Relaxed surfaces of SiZnAl2N4 (Pmc21)

Miller indices refer to the conventional cell with roughly a = 6.2 Å, b = 5.3 Å, c = 10.1 Å. A slab's termination, or an adsorbate's site, needn't be the most stable one. Unless it was free, the lattice is the bulk crystal's, which may come from another functional.

A (100) slab (16 Al, 32 N, 8 Si and 8 Zn atoms), relaxed in r2SCAN with the first 32 atoms held:
64
Lattice="5.2822 0 0 0 10.0377 0 0 0 25.0175" pbc="T T F"
Si 0.024 0.003 10.088
N 0.075 1.752 10.088
Zn 3.478 2.5 10.088
N 3.583 4.526 10.088
Si 5.258 5.022 10.088
N 5.207 6.771 10.088
Zn 1.805 7.519 10.088
N 1.699 9.545 10.088
N 0.839 4.401 11.474
N 4.443 9.42 11.474
Al 0.818 2.517 11.644
Al 2.615 5.011 11.639
Al 4.464 7.536 11.644
Al 2.667 10.03 11.639
N 2.591 1.876 11.812
N 2.691 6.895 11.812
Zn 0.035 0.004 13.206
N 5.131 2.059 13.206
Si 3.437 2.514 13.206
N 3.333 4.262 13.206
Zn 5.247 5.023 13.206
N 0.151 7.078 13.206
Si 1.845 7.533 13.206
N 1.949 9.281 13.206
N 2.591 1.876 14.6
N 2.691 6.895 14.6
Al 0.818 2.517 14.768
Al 2.615 5.011 14.773
Al 4.464 7.536 14.768
Al 2.667 10.03 14.773
N 0.839 4.401 14.938
N 4.443 9.42 14.938
Zn 0.206 0.11 7.043
N 5.126 1.984 6.997
N 3.363 4.241 7.014
Zn 5.076 5.129 7.043
N 0.156 7.003 6.997
N 1.919 9.259 7.014
Si 3.637 2.638 7.262
Si 1.645 7.657 7.262
N 2.563 1.845 8.328
N 2.719 6.864 8.328
Al 0.82 2.521 8.493
Al 2.584 4.992 8.504
Al 4.462 7.54 8.493
Al 2.699 10.011 8.504
N 0.828 4.388 8.698
N 4.454 9.407 8.698
N 0.054 1.747 16.329
N 3.567 4.513 16.344
N 5.228 6.766 16.329
N 1.715 9.532 16.344
Zn 3.466 2.499 16.414
Si 5.246 5.007 16.354
Zn 1.816 7.518 16.414
Si 0.036 10.026 16.354
Al 2.812 0.153 17.727
Al 1.002 2.583 17.694
N 0.822 4.385 17.721
Al 2.47 5.171 17.727
Al 4.28 7.602 17.694
N 4.46 9.403 17.721
N 2.557 1.86 18.127
N 2.725 6.879 18.127

A (110) slab (24 Al, 48 N, 12 Si and 12 Zn atoms), relaxed in r2SCAN:
96
Lattice="8.1724 0 0 0 10.0377 0 0 0 25.978" pbc="T T F"
Zn 5.827 0.642 7.064
N 5.716 2.693 7.062
N 7.722 0.645 7.397
Al 7.417 2.467 7.521
N 1.109 5.547 7.662
Zn 1.289 7.422 7.736
N 3.019 8.192 8.01
N 2.99 3.128 8.101
Al 2.717 4.896 8.09
Si 4.582 2.55 8.309
Al 2.904 9.942 8.257
N 4.466 0.757 8.486
N 6.581 5.657 8.724
Si 8.142 0.009 8.92
N 0.083 3.298 8.91
Si 0.011 5.058 8.876
Al 6.534 7.422 8.869
N 8.133 8.292 8.988
N 1.572 0.629 9.25
Al 1.738 2.504 9.313
N 3.652 5.77 9.431
Si 3.563 7.517 9.492
N 5.17 8.176 9.812
N 5.126 3.133 9.903
Al 5.31 5 9.892
Al 5.278 0.017 10.014
N 7.079 0.485 10.251
Zn 7.005 2.526 10.346
N 0.524 5.637 10.495
Al 0.691 7.509 10.606
N 2.501 7.966 10.853
Zn 2.395 5.013 10.954
N 2.281 2.953 11.092
Zn 2.351 10.022 11.054
Al 4.102 2.505 11.346
N 4.242 0.615 11.466
N 5.846 5.504 11.673
Zn 5.916 7.52 11.65
Al 7.663 5.025 11.933
Al 7.636 0.009 11.993
N 7.815 8.161 12.04
N 7.749 3.139 12.133
Si 1.189 2.504 12.381
N 1.121 0.754 12.474
Al 3.048 7.514 12.605
N 3.157 5.631 12.731
N 4.806 3.262 12.929
Si 4.774 5.013 12.956
N 4.71 8.281 13.049
Si 4.743 10.031 13.022
N 6.359 0.612 13.247
Al 6.469 2.495 13.373
N 0.224 5.773 13.504
Si 0.155 7.522 13.597
N 1.768 8.158 13.845
N 1.702 3.142 13.938
Al 1.853 0.006 14.045
Al 1.881 5.028 13.985
N 3.67 0.485 14.305
Zn 3.601 2.501 14.328
N 5.275 5.634 14.512
Al 5.415 7.524 14.632
Zn 7.166 5.004 14.924
N 7.235 7.972 14.886
Zn 7.121 10.032 15.024
N 7.015 2.948 15.125
Al 0.653 2.491 15.372
N 0.82 0.618 15.483
Zn 2.511 7.545 15.632
N 2.438 5.504 15.727
Al 4.239 5.036 15.964
N 4.391 8.152 16.075
Al 4.207 10.019 16.086
N 4.346 3.157 16.166
N 5.865 0.751 16.547
Si 5.954 2.499 16.486
N 7.944 5.648 16.728
Al 7.779 7.523 16.665
N 1.383 3.273 16.99
Si 1.333 0.039 17.102
Al 2.982 2.403 17.109
Si 1.374 5.028 17.058
N 1.261 8.317 17.068
N 2.935 0.638 17.254
N 5.05 5.776 17.492
Al 6.612 4.924 17.721
Si 4.935 7.569 17.669
N 6.527 8.146 17.877
Al 6.799 9.915 17.888
N 6.498 3.173 17.968
Zn 0.055 2.404 18.242
N 0.235 0.528 18.316
Al 2.1 7.485 18.457
N 1.794 5.664 18.581
Zn 3.69 5.661 18.914
N 3.8 7.712 18.916

A (010) slab (16 Al, 32 N, 8 Si and 8 Zn atoms), relaxed in r2SCAN with the first 29 atoms held:
64
Lattice="6.2359 0 0 0 10.0377 0 0 0 23.6439" pbc="T T F"
N 1.386 0.618 9.714
N 4.85 0.618 9.714
Al 1.556 2.502 9.735
Al 4.68 2.502 9.735
N 3.118 7.978 10.402
N 0 3.266 10.478
Si 0 5.016 10.529
Zn 3.118 5.014 10.518
N 0 8.285 10.628
Si 0 10.035 10.577
Zn 3.118 10.033 10.588
N 3.118 2.96 10.704
N 1.386 5.637 11.392
N 4.85 5.637 11.392
Al 1.556 7.521 11.371
Al 4.68 7.521 11.371
N 0 0.493 12.252
Zn 0 2.518 12.357
Si 3.118 2.505 12.398
N 3.118 0.757 12.502
N 1.724 8.162 13.144
N 4.512 8.162 13.144
Al 1.551 0.008 13.22
Al 4.685 0.008 13.22
N 1.724 3.143 13.244
N 4.512 3.143 13.244
Al 1.551 5.027 13.168
Al 4.685 5.027 13.168
N 3.118 5.776 13.886
N 0 0.517 6.958
Zn 0 2.318 7.192
N 3.118 0.846 7.3
Si 3.118 2.455 7.413
N 1.692 3.297 7.849
N 4.544 3.297 7.849
Al 1.506 9.964 7.781
Al 4.73 9.964 7.781
N 1.708 8.144 7.892
N 4.528 8.144 7.892
Al 1.574 5.121 8.105
Al 4.662 5.121 8.105
N 3.118 5.828 8.605
Zn 0 7.7 8.64
Si 3.118 7.653 8.652
N 0 5.556 8.842
Zn 0 7.426 13.854
Si 3.118 7.476 13.974
N 0 5.498 14.144
N 1.37 0.568 15.011
N 4.866 0.568 15.011
Al 1.533 2.547 15.07
Al 4.703 2.547 15.07
Si 0 9.863 15.565
N 3.118 8.051 15.718
N 0 3.209 15.761
Zn 3.118 0.481 15.903
Si 0 4.905 15.936
N 3.118 2.603 15.975
N 0 8.299 16.185
Al 1.577 7.263 16.357
Al 4.659 7.263 16.357
Zn 3.118 4.559 16.492
N 1.428 5.546 16.648
N 4.808 5.546 16.648

A (102) slab (24 Al, 48 N, 12 Si and 12 Zn atoms), relaxed in r2SCAN with the first 36 atoms held:
96
Lattice="5.2822 0 0 0 16.0094 0 0 0 25.68" pbc="T T F"
Zn 3.478 1.568 10.89
Zn 5.247 5.578 10.88
Zn 1.805 9.572 10.89
Zn 0.035 13.583 10.88
N 0.075 1.099 11.473
N 3.333 5.101 11.473
N 5.207 9.103 11.473
N 1.949 13.106 11.473
Al 0.818 2.79 11.853
Al 2.615 6.791 11.872
Al 4.464 10.795 11.853
Al 2.667 14.796 11.872
N 2.591 2.519 12.458
N 0.839 6.538 12.451
N 2.691 10.524 12.458
N 4.443 14.542 12.451
Si 0.024 0.002 12.836
Si 3.437 4.005 12.835
Si 5.258 8.006 12.836
Si 1.845 12.01 12.835
N 5.131 3.72 13.189
N 3.583 7.696 13.222
N 0.151 11.725 13.189
N 1.699 15.7 13.222
Al 2.667 1.203 13.817
Al 0.818 5.224 13.812
Al 2.615 9.208 13.817
Al 4.464 13.229 13.812
N 4.443 0.692 14.188
N 2.591 4.691 14.206
N 0.839 8.697 14.188
N 2.691 12.696 14.206
Zn 0.035 2.432 14.79
Zn 3.478 6.426 14.8
Zn 5.247 10.436 14.79
Zn 1.805 14.43 14.8
Zn 5.013 0.792 7.343
Zn 0.269 8.796 7.343
N 3.246 0.283 7.516
N 0.006 4.203 7.528
N 2.036 8.288 7.516
N 5.276 12.208 7.528
Al 4.503 5.658 8.101
Al 0.78 13.663 8.101
Al 2.604 1.809 8.224
Al 2.678 9.813 8.224
N 0.835 1.685 8.574
N 2.767 5.694 8.579
N 4.448 9.69 8.574
N 2.515 13.698 8.579
Si 1.925 7.124 8.835
Si 3.357 15.128 8.835
Si 5.272 3.241 8.86
Si 0.01 11.245 8.86
N 0.183 6.908 9.165
N 5.099 14.912 9.165
N 3.587 2.854 9.336
N 1.695 10.859 9.336
Al 0.801 0.323 9.934
Al 2.586 4.385 9.862
Al 4.481 8.328 9.934
Al 2.696 12.389 9.862
N 0.839 3.836 10.299
N 2.694 7.86 10.284
N 4.443 11.841 10.299
N 2.588 15.865 10.284
N 1.95 1.97 15.365
N 0.029 5.922 15.43
N 3.332 9.975 15.365
N 5.254 13.927 15.43
Al 2.636 3.638 15.754
Al 0.716 7.63 15.782
Al 2.646 11.643 15.754
Al 4.566 15.634 15.782
N 4.453 3.338 16.323
N 0.829 11.343 16.323
N 2.502 7.486 16.407
N 2.78 15.491 16.407
Si 1.886 0.963 16.826
Si 5.22 4.826 16.849
Si 3.396 8.968 16.826
Si 0.062 12.83 16.849
N 0.255 0.541 17.086
N 5.027 8.545 17.086
N 1.644 4.61 17.153
N 3.639 12.614 17.153
Al 4.416 1.855 17.447
Al 0.866 9.86 17.447
Al 2.746 6.063 17.489
Al 2.536 14.068 17.489
N 2.757 1.743 18.114
N 2.525 9.748 18.114
N 4.187 5.259 18.165
N 1.095 13.264 18.165
Zn 2.857 3.656 18.456
Zn 2.425 11.66 18.456
